Relaxed crystal structures

Rb2S2 (Immm), relaxed in HSEsol:
{"group": "Immm", "cell": {"a": 4.946, "b": 6.82, "c": 8.549}, "sites": [["Rb", "4i", 0, 0, 0.2759], ["S", "4g", 0, 0.3458, 0]]}

RbLaS2 (R-3m), relaxed in HSEsol:
{"group": "R-3m", "cell": {"a": 4.271, "c": 22.673}, "sites": [["Rb", "3a", 0, 0, 0], ["La", "3b", 0, 0, 0.5], ["S", "6c", 0, 0, 0.2332]]}

Rb3TaS4 (I-43m), relaxed in HSEsol:
{"group": "I-43m", "cell": {"a": 7.99}, "sites": [["Rb", "6b", 0, 0.5, 0.5], ["Ta", "2a", 0, 0, 0], ["S", "8c", 0.1641, 0.1641, 0.1641]]}

RbAlS2 (C2/c), relaxed in HSEsol:
{"group": "C2/c", "cell": {"a": 7.388, "b": 11.515, "c": 5.709, "beta": 113.88}, "sites": [["Rb", "4e", 0, 0.3574, 0.25], ["Al", "4e", 0, 0.9954, 0.25], ["S", "8f", 0.1857, 0.1036, 0.1045]]}

Rb2AlS2I (Cccm), relaxed in HSEsol:
{"group": "Cccm", "cell": {"a": 6.194, "b": 21.451, "c": 5.853}, "sites": [["Rb", "8l", 0.7395, 0.1465, 0], ["Al", "4a", 0, 0, 0.25], ["S", "8l", 0.1913, 0.0575, 0], ["I", "4e", 0.25, 0.25, 0]]}

Rb2AlS2I (Ama2), relaxed in HSEsol:
{"group": "Ama2", "cell": {"a": 5.709, "b": 21.686, "c": 7.227}, "sites": [["Rb", "4b", 0.25, 0.0966, 0], ["Rb", "4b", 0.25, 0.3175, 0.0433], ["Al", "4a", 0, 0, 0.5984], ["S", "4b", 0.25, 0.0605, 0.4437], ["S", "4b", 0.25, 0.4476, 0.2792], ["I", "4b", 0.25, 0.2877, 0.5532]]}

Rb2AlS2I (C2/m), relaxed in HSEsol:
{"group": "C2/m", "cell": {"a": 22.153, "b": 5.665, "c": 6.991, "beta": 107.12}, "sites": [["Rb", "4i", 0.104, 0, 0.5366], ["Rb", "4i", 0.6742, 0, 1.1563], ["Al", "4g", 0, 0.2523, 0], ["S", "4i", 0.0778, 0, 0.9945], ["S", "4i", 0.5293, 0, 0.2599], ["I", "4i", 0.7144, 0, 0.6979]]}

Rb2MgHfS4 (C2), relaxed in HSEsol:
{"group": "C2", "cell": {"a": 8.379, "b": 10.992, "c": 6.248, "beta": 119.95}, "sites": [["Rb", "2a", 0, 0.357, 0], ["Rb", "2b", 0, 0.629, 0.5], ["Hf", "2a", 0, 0.9757, 0], ["Mg", "2b", 0, 0.0052, 0.5], ["S", "4c", 0.1886, 0.0995, 0.9053], ["S", "4c", 0.188, 0.8775, 0.3861]]}

RbAuS (Cmcm), relaxed in HSEsol:
{"group": "Cmcm", "cell": {"a": 6.589, "b": 8.084, "c": 6.655}, "sites": [["Rb", "4c", 0, 0.6257, 0.25], ["Au", "4a", 0, 0, 0], ["S", "4c", 0, 0.1964, 0.25]]}

Rb2AlS2I (C2/m), relaxed in HSEsol:
{"group": "C2/m", "cell": {"a": 12.686, "b": 5.723, "c": 13.695, "beta": 102.67}, "sites": [["Rb", "4i", 0.2808, 0, 0.1193], ["Rb", "4i", 0.6281, 0, 0.3549], ["Al", "4g", 0, 0.2484, 0], ["S", "4i", 0.9216, 0, 0.0885], ["S", "4i", 0.6129, 0, 0.0966], ["I", "4i", 0.3185, 0, 0.3782]]}

Rb2AlS2I (Cmmm), relaxed in HSEsol:
{"group": "Cmmm", "cell": {"a": 7.056, "b": 22.856, "c": 5.677}, "sites": [["Rb", "4i", 0, 0.1587, 0], ["Rb", "4j", 0, 0.4111, 0.5], ["Al", "4k", 0, 0, 0.2464], ["S", "4g", 0.2461, 0, 0], ["S", "4j", 0, 0.0759, 0.5], ["I", "4i", 0, 0.3157, 0]]}
